Relaxed structures: P6/mmm YCu5(0001) on F-43m GaSb(111)B

3 cells of YCu5(0001) on 4 of GaSb(111)B, with [01-10] along [10-1]; the film is strained by −0.1% and −0.1% in the plane and +0.3% along its normal. The learned potential PET-MAD placed the film on the substrate, for up to three pairs of terminations. DFT then relaxed up to 6 Å on each side of the interface, with the rest of the substrate held and the rest of the film rigid, and the same atoms of each slab alone.

The interface (45 Cu, 28 Ga, 28 Sb and 9 Y atoms), relaxed in r2SCAN+rVV10:
110
Lattice="8.6404 0 0 4.3202 7.4828 0 0 0 50.4" pbc="T T F"
Sb 6.478 1.235 7.487
Ga 4.654 0.198 9.388
Ga 8.288 0.194 9.395
Ga 6.475 3.336 9.388
Ga 10.794 3.743 9.935
Sb 2.151 1.15 10.138
Sb 4.403 5.038 10.138
Sb 8.547 5.038 10.136
Sb 6.47 1.244 10.96
Ga 2.161 1.214 12.9
Ga 4.349 5.005 12.903
Ga 8.612 5.005 12.901
Ga 6.483 1.248 13.48
Sb 4.32 2.494 13.916
Sb 8.64 2.494 13.916
Sb 6.48 6.236 13.916
Sb 10.801 6.236 13.916
Ga 4.32 2.494 16.561
Ga 8.64 2.494 16.561
Ga 6.48 6.236 16.561
Ga 10.801 6.236 16.561
Sb 0 0 17.443
Sb 4.32 0 17.443
Sb 2.16 3.741 17.443
Sb 6.48 3.741 17.443
Ga 0 0 20.089
Ga 4.32 0 20.089
Ga 2.16 3.741 20.089
Ga 6.48 3.741 20.089
Sb 2.16 1.247 20.971
Sb 6.48 1.247 20.971
Sb 4.32 4.989 20.971
Sb 8.64 4.989 20.971
Ga 2.16 1.247 23.616
Ga 6.48 1.247 23.616
Ga 4.32 4.989 23.616
Ga 8.64 4.989 23.616
Sb 4.32 2.494 24.498
Sb 8.64 2.494 24.498
Sb 6.48 6.236 24.498
Sb 10.801 6.236 24.498
Ga 4.226 2.435 27.114
Ga 8.708 2.452 27.115
Ga 6.48 6.31 27.113
Ga 10.811 6.238 27.285
Sb 6.467 3.73 27.62
Sb 0.062 0.032 28.179
Sb 4.262 0.017 28.177
Sb 2.151 3.677 28.177
Ga 6.5 3.743 30.154
Ga 0.695 0.392 30.875
Ga 3.714 0.379 30.887
Sb 6.506 1.209 30.887
Ga 2.194 3.014 30.887
Sb 4.309 5.017 30.886
Sb 8.7 5.014 30.865
Cu 4.944 1.242 32.95
Cu 3.557 3.646 32.95
Cu 8.026 1.234 32.957
Cu 9.42 3.641 32.953
Y 10.786 6.218 32.991
Cu 5.09 6.318 32.958
Cu 7.871 6.323 32.954
Y 6.496 3.741 33.196
Y 2.162 1.239 33.42
Cu 6.487 1.231 34.962
Cu 4.352 2.502 35.014
Cu 8.617 2.505 35.002
Cu 10.811 3.777 35.015
Cu 4.318 4.987 34.962
Cu 8.67 4.995 34.952
Cu 6.487 6.195 35.002
Cu 8.685 7.459 35.015
Cu 12.924 7.452 35.02
Cu 5.049 1.238 37.004
Cu 7.939 1.251 37.004
Cu 3.607 3.737 37.004
Y 6.49 3.736 37.048
Cu 9.364 3.725 37
Cu 5.062 6.233 37.004
Cu 7.918 6.231 37
Y 10.805 6.227 37.014
Y 2.173 1.244 37.192
Cu 6.489 1.24 39.025
Cu 4.329 2.488 39.025
Cu 8.647 2.489 39.027
Cu 2.169 3.734 39.025
Cu 4.327 4.984 39.027
Cu 8.649 4.982 39.025
Cu 6.489 6.228 39.025
Cu 4.329 7.476 39.025
Cu 8.647 7.478 39.027
Cu 5.051 1.243 41.011
Cu 7.928 1.242 41.012
Cu 3.608 3.736 41.012
Cu 9.372 3.737 41.011
Cu 5.051 6.232 41.011
Cu 7.928 6.23 41.012
Y 2.168 1.241 41.087
Y 6.488 3.735 41.087
Y 10.809 6.23 41.087
Cu 6.486 1.237 42.96
Cu 4.325 2.488 42.958
Cu 8.643 2.492 42.958
Cu 2.166 3.731 42.96
Cu 4.323 4.986 42.958
Cu 8.646 4.982 42.958
Cu 6.486 6.225 42.96
Cu 4.325 7.477 42.958
Cu 8.643 7.481 42.958

The strained slab of P6/mmm YCu5(0001) alone (45 Cu and 9 Y atoms), relaxed in r2SCAN+rVV10:
54
Lattice="8.6404 0 0 4.3202 7.4828 0 0 0 23.04" pbc="T T F"
Cu 5.039 1.244 6.554
Cu 7.929 1.227 6.554
Cu 3.608 3.721 6.554
Cu 9.359 3.739 6.554
Cu 5.039 6.233 6.554
Cu 7.929 6.215 6.554
Y 2.164 1.236 6.716
Y 6.484 3.73 6.717
Y 10.804 6.225 6.717
Cu 6.483 1.235 8.556
Cu 4.323 2.482 8.558
Cu 8.644 2.483 8.556
Cu 2.163 3.73 8.556
Cu 4.324 4.976 8.556
Cu 8.643 4.976 8.558
Cu 6.484 6.224 8.556
Cu 4.323 7.471 8.558
Cu 8.644 7.471 8.556
Y 2.163 1.235 10.567
Cu 5.045 1.232 10.561
Cu 7.922 1.238 10.56
Cu 3.602 3.733 10.561
Y 6.483 3.73 10.569
Cu 9.366 3.726 10.561
Cu 5.045 6.221 10.561
Cu 7.922 6.227 10.561
Y 10.803 6.224 10.569
Cu 6.485 1.234 12.56
Cu 4.324 2.482 12.56
Cu 8.642 2.484 12.562
Cu 2.165 3.729 12.56
Cu 4.322 4.978 12.562
Cu 8.645 4.977 12.56
Cu 6.485 6.223 12.56
Cu 4.324 7.471 12.56
Cu 8.642 7.472 12.562
Cu 5.047 1.238 14.546
Cu 7.924 1.236 14.547
Cu 3.604 3.731 14.547
Cu 9.367 3.732 14.546
Cu 5.047 6.226 14.546
Cu 7.924 6.225 14.547
Y 2.164 1.236 14.622
Y 6.484 3.73 14.622
Y 10.804 6.224 14.622
Cu 6.482 1.232 16.495
Cu 4.321 2.483 16.493
Cu 8.639 2.487 16.492
Cu 2.162 3.726 16.495
Cu 4.318 4.981 16.492
Cu 8.641 4.977 16.493
Cu 6.482 6.22 16.495
Cu 4.321 7.471 16.493
Cu 8.639 7.475 16.492

The interface (45 Cu, 28 Ga, 28 Sb and 9 Y atoms), relaxed in r2SCAN+rVV10:
110
Lattice="8.6404 0 0 4.3202 7.4828 0 0 0 48" pbc="T T F"
Sb 4.318 0.326 7.234
Ga 8.636 2.682 7.186
Sb 2.438 3.577 7.227
Sb 6.2 3.583 7.229
Ga 6.646 6.14 7.186
Ga 10.627 6.137 7.185
Sb 12.957 7.48 7.323
Ga 4.323 0.011 9.906
Ga 2.167 3.743 9.901
Ga 6.475 3.743 9.902
Ga 0.002 0.004 10.009
Sb 8.641 4.994 10.826
Sb 2.172 1.258 10.856
Sb 6.473 1.259 10.857
Sb 4.321 4.982 10.856
Ga 2.16 1.247 13.486
Ga 6.48 1.247 13.486
Ga 4.32 4.989 13.486
Ga 8.64 4.989 13.486
Sb 4.32 2.494 14.367
Sb 8.64 2.494 14.367
Sb 6.48 6.236 14.367
Sb 10.801 6.236 14.367
Ga 4.32 2.494 17.013
Ga 8.64 2.494 17.013
Ga 6.48 6.236 17.013
Ga 10.801 6.236 17.013
Sb 0 0 17.895
Sb 4.32 0 17.895
Sb 2.16 3.741 17.895
Sb 6.48 3.741 17.895
Ga 0 0 20.541
Ga 4.32 0 20.541
Ga 2.16 3.741 20.541
Ga 6.48 3.741 20.541
Sb 2.16 1.247 21.422
Sb 6.48 1.247 21.422
Sb 4.32 4.989 21.422
Sb 8.64 4.989 21.422
Ga 2.16 1.247 24.068
Ga 6.48 1.247 24.068
Ga 4.32 4.989 24.068
Ga 8.64 4.989 24.068
Sb 4.308 2.498 24.916
Sb 8.655 2.498 24.897
Sb 6.489 6.243 24.975
Sb 10.809 6.237 25.013
Ga 7.552 2.093 27.233
Ga 5.108 2.48 27.424
Ga 10.865 6.221 27.677
Ga 6.556 6.272 27.655
Sb 8.7 0.146 28.659
Sb 4.421 0.172 28.652
Sb 2.29 3.676 28.664
Sb 7.909 4.082 28.988
Ga 5.124 4.484 29.037
Cu 5.213 1.497 30.821
Cu 7.934 1.516 30.815
Cu 7.923 6.213 30.82
Cu 3.728 3.863 30.919
Cu 9.489 3.855 30.948
Cu 5.186 6.203 30.865
Y 10.909 6.385 30.858
Y 2.248 1.325 30.982
Y 6.566 3.856 31.714
Cu 0.087 0.103 32.869
Cu 4.42 0.098 32.861
Cu 6.571 1.255 32.9
Cu 4.325 2.534 32.93
Cu 8.818 2.542 32.937
Cu 2.258 3.847 32.945
Cu 8.833 5.161 32.95
Cu 6.584 6.448 32.901
Cu 4.319 5.155 32.97
Cu 5.152 1.358 34.915
Cu 8.007 1.363 34.918
Cu 3.717 3.838 34.937
Cu 9.433 3.842 34.937
Cu 5.168 6.345 34.92
Cu 7.999 6.338 34.924
Y 2.253 1.354 34.996
Y 10.909 6.346 34.985
Y 6.578 3.849 35.181
Cu 0.102 0.106 36.953
Cu 4.42 0.107 36.955
Cu 6.583 1.352 36.954
Cu 4.423 2.6 36.953
Cu 8.74 2.602 36.955
Cu 2.263 3.846 36.954
Cu 4.42 5.096 36.955
Cu 8.743 5.094 36.953
Cu 6.583 6.341 36.954
Cu 5.145 1.355 38.939
Cu 8.022 1.354 38.94
Cu 3.702 3.848 38.94
Cu 9.465 3.85 38.939
Cu 5.145 6.344 38.939
Cu 8.022 6.343 38.94
Y 2.262 1.353 39.015
Y 6.582 3.848 39.015
Y 10.902 6.342 39.015
Cu 0.099 0.106 40.886
Cu 4.417 0.11 40.886
Cu 6.58 1.349 40.888
Cu 4.419 2.6 40.886
Cu 8.737 2.604 40.886
Cu 2.26 3.843 40.888
Cu 4.417 5.099 40.886
Cu 8.739 5.095 40.886
Cu 6.58 6.338 40.888

The interface (45 Cu, 28 Ga, 28 Sb and 9 Y atoms), relaxed in r2SCAN+rVV10:
110
Lattice="8.6404 0 0 4.3202 7.4828 0 0 0 48" pbc="T T F"
Sb 4.318 0.326 7.227
Ga 8.636 2.682 7.178
Sb 2.438 3.577 7.22
Sb 6.2 3.583 7.222
Ga 6.646 6.14 7.179
Ga 10.627 6.137 7.178
Sb 12.957 7.48 7.316
Ga 4.323 0.011 9.898
Ga 2.167 3.743 9.894
Ga 6.475 3.743 9.895
Ga 0.002 0.004 10.002
Sb 2.172 1.258 10.849
Sb 6.473 1.259 10.85
Sb 4.321 4.982 10.849
Sb 8.641 4.994 10.819
Ga 2.16 1.247 13.479
Ga 6.48 1.247 13.479
Ga 4.32 4.989 13.479
Ga 8.64 4.989 13.479
Sb 4.32 2.494 14.36
Sb 8.64 2.494 14.36
Sb 6.48 6.236 14.36
Sb 10.801 6.236 14.36
Ga 4.32 2.494 17.006
Ga 8.64 2.494 17.006
Ga 6.48 6.236 17.006
Ga 10.801 6.236 17.006
Sb 0 0 17.888
Sb 4.32 0 17.888
Sb 2.16 3.741 17.888
Sb 6.48 3.741 17.888
Ga 0 0 20.533
Ga 4.32 0 20.533
Ga 2.16 3.741 20.533
Ga 6.48 3.741 20.533
Sb 2.16 1.247 21.415
Sb 6.48 1.247 21.415
Sb 4.32 4.989 21.415
Sb 8.64 4.989 21.415
Ga 2.16 1.247 24.061
Ga 6.48 1.247 24.061
Ga 4.32 4.989 24.061
Ga 8.64 4.989 24.061
Sb 4.322 2.496 24.918
Sb 8.643 2.482 24.91
Sb 6.483 6.25 24.949
Sb 10.802 6.246 24.949
Ga 8.627 2.312 27.537
Ga 4.303 2.389 27.555
Ga 6.459 6.297 27.612
Ga 10.798 6.265 27.611
Sb 10.706 3.729 28.438
Sb 6.57 3.752 28.412
Sb 8.648 7.446 28.7
Sb 4.302 7.452 28.748
Ga 4.366 3.683 30.163
Cu 8.706 3.692 30.819
Cu 6.544 7.424 30.814
Cu 10.873 7.432 30.823
Cu 4.39 1.262 30.92
Cu 2.224 2.456 30.895
Cu 6.553 2.45 30.881
Cu 6.54 4.896 30.863
Cu 10.857 4.909 30.867
Cu 4.38 6.088 30.945
Y 8.7 1.149 32.665
Y 8.701 6.207 32.672
Cu 2.901 1.195 32.873
Cu 5.868 1.185 32.875
Cu 7.318 3.682 32.878
Cu 10.092 3.683 32.884
Cu 5.873 6.16 32.868
Cu 11.524 6.168 32.875
Y 4.388 3.677 33.027
Cu 4.384 1.188 34.857
Cu 2.2 2.425 34.885
Cu 6.561 2.433 34.876
Cu 8.704 3.681 34.895
Cu 6.566 4.934 34.885
Cu 10.849 4.927 34.882
Cu 4.382 6.173 34.852
Cu 6.544 7.421 34.87
Cu 10.861 7.42 34.88
Y 8.703 1.185 36.838
Y 4.382 3.679 36.838
Y 8.703 6.174 36.838
Cu 2.943 1.185 36.884
Cu 5.824 1.185 36.885
Cu 7.263 3.68 36.884
Cu 10.144 3.679 36.885
Cu 5.824 6.173 36.885
Cu 11.583 6.174 36.884
Cu 4.382 1.185 38.886
Cu 2.223 2.432 38.887
Cu 6.542 2.431 38.888
Cu 8.703 3.68 38.886
Cu 6.543 4.926 38.887
Cu 10.862 4.926 38.888
Cu 4.382 6.174 38.886
Cu 6.542 7.42 38.888
Cu 10.863 7.42 38.887
Y 8.7 1.183 40.68
Y 4.379 3.677 40.68
Y 8.7 6.171 40.68
Cu 2.941 1.185 40.904
Cu 5.821 1.183 40.907
Cu 7.261 3.679 40.904
Cu 10.141 3.677 40.907
Cu 5.821 6.171 40.907
Cu 11.582 6.174 40.904

The strained slab of P6/mmm YCu5(0001) alone (45 Cu and 9 Y atoms), relaxed in r2SCAN+rVV10:
54
Lattice="8.6404 0 0 4.3202 7.4828 0 0 0 23.04" pbc="T T F"
Cu 4.388 1.207 6.518
Cu 2.227 2.452 6.533
Cu 6.548 2.452 6.518
Cu 8.708 3.701 6.518
Cu 6.547 4.947 6.533
Cu 10.868 4.946 6.518
Cu 4.388 6.195 6.518
Cu 6.548 7.441 6.518
Cu 10.867 7.441 6.533
Y 8.708 1.205 8.339
Y 4.388 3.7 8.339
Y 8.708 6.195 8.339
Cu 2.953 1.196 8.485
Cu 5.823 1.216 8.485
Cu 7.273 3.691 8.485
Cu 10.142 3.71 8.485
Cu 5.823 6.204 8.485
Cu 11.593 6.184 8.485
Cu 4.388 1.206 10.471
Cu 2.228 2.453 10.463
Cu 6.548 2.453 10.471
Cu 8.708 3.7 10.471
Cu 6.548 4.947 10.463
Cu 10.868 4.947 10.471
Cu 4.388 6.194 10.471
Cu 6.548 7.441 10.471
Cu 10.868 7.442 10.463
Y 8.708 1.205 12.426
Y 4.388 3.7 12.426
Y 8.708 6.194 12.426
Cu 2.948 1.206 12.471
Cu 5.829 1.205 12.472
Cu 7.268 3.7 12.471
Cu 10.149 3.7 12.472
Cu 5.829 6.194 12.472
Cu 11.589 6.194 12.471
Cu 4.388 1.206 14.474
Cu 2.228 2.452 14.475
Cu 6.547 2.452 14.476
Cu 8.708 3.7 14.474
Cu 6.548 4.946 14.475
Cu 10.868 4.946 14.476
Cu 4.388 6.194 14.474
Cu 6.547 7.44 14.476
Cu 10.868 7.44 14.475
Y 8.705 1.203 16.267
Y 4.385 3.697 16.267
Y 8.705 6.192 16.267
Cu 2.946 1.206 16.491
Cu 5.826 1.203 16.494
Cu 7.267 3.7 16.491
Cu 10.147 3.697 16.494
Cu 5.826 6.191 16.494
Cu 11.587 6.194 16.491
